Orthorhombic SiCl3At from first principles

SiCl3At was modelled from SiBr3At (Pmn21; itself a constructed crystal) by replacing Br by Cl.

Method
We optimised the atoms and lattice with plane-wave HSE06+D3 in VASP, keeping the symmetry. For comparison we relaxed it with r2SCAN+D3(BJ) (VASP) and the machine-learned potential PET-MAD-S 1.6+D3(BJ).

Computing times, on virtual CPUs of a shared Intel Xeon server
Method | k-points | One run
HSE06+D3 (VASP) | 2×3×3 | 6.1 min on 2 CPUs
r2SCAN+D3(BJ) (VASP) | 3×4×4 | 3.2 min on 1 CPU
mTASK (VASP) | 3×4×4 | 4.6 min on 1 CPU
DD-r2SCANH (VASP) | 2×2×2 | 2.9 min on 2 CPUs
HSE06+BSE (VASP) | 3×4×4 | 44 min on 16 CPUs
PET-MAD-S 1.6+D3(BJ) | n/a | under 1 s on 1 CPU
One run is the wall time to compute the 10-atom cell from scratch, at fixed geometry with those k-points, plus any analysis of its bands, orbitals and charges, which differs between methods. One run of DD-r2SCANH (VASP) leaves out the run for its permittivity. Semilocal runs correct the energies, forces and stresses of HSE06+D3 (VASP) for a coarse k-mesh, and a single run's time leaves them out. The time of a method with +BSE in its name includes its semilocal bands and screening, but not the run whose gap it borrows.

Spin-orbit coupling splits the 6p bands of At by 2 eV or more, so the gaps, masses and densities of states of a method without it are rough. HSE06+D3 (VASP): In tests on layered crystals, this functional mostly had a layer's own lattice within 1%, but put the layers 2 to 3% too far apart. The HSE06+D3 k-mesh is coarse, which can put its gap about 0.05 eV off.

Structure
The crystal is orthorhombic (Pmn21). Its primitive cell in JSON:
{"lattice_angstrom": [[8.3501, 0.0, 0.0], [0.0, 7.2067, 0.0], [0.0, 0.0, 6.3433]], "species": ["Si", "Si", "Cl", "Cl", "Cl", "Cl", "Cl", "Cl", "At", "At"], "fractional": [[0.0, 0.7841, 0.9987], [0.5, 0.2159, 0.4987], [0.0, 0.7613, 0.317], [0.5, 0.2387, 0.817], [0.1965, 0.6515, 0.8854], [0.3035, 0.3485, 0.3854], [0.8035, 0.6515, 0.8854], [0.6965, 0.3485, 0.3854], [0.0, 0.1168, 0.8874], [0.5, 0.8832, 0.3874]]}

Stability
At 0 K, PET-MAD-S 1.6+D3(BJ) finds no imaginary vibration in a supercell of 80 atoms.

Properties
Property | HSE06+D3 | r2SCAN+D3(BJ) | PET-MAD-S 1.6+D3(BJ)
Band gap (eV) | 4.74 | 4.00 | n/a
Formation energy (eV/atom) | n/a | −1.208 | −1.173
Volume per atom (Å³) | 38.17 | 33.96 | 32.63
Bulk modulus (GPa) | n/a | n/a | 6

In HSE06+D3 the gap is indirect. The hybrid DD-r2SCANH in the program VASP disagrees on the band gap, giving 6.59 eV. Excitons were added by the Bethe-Salpeter equation (HSE06+BSE, in VASP), on r2SCAN bands moved rigidly to the gap of HSE06+D3. In tests, such excitons' binding energies lay 10 to 90% above those of published calculations. The ions are held still. In a polar crystal their screening weakens the real binding, at times severalfold if it is well under 1 eV. In HSE06+BSE, the lowest direct exciton's binding energy is 2.43 eV. The binding energy counts from the smallest direct gap, and that exciton is dark or weak.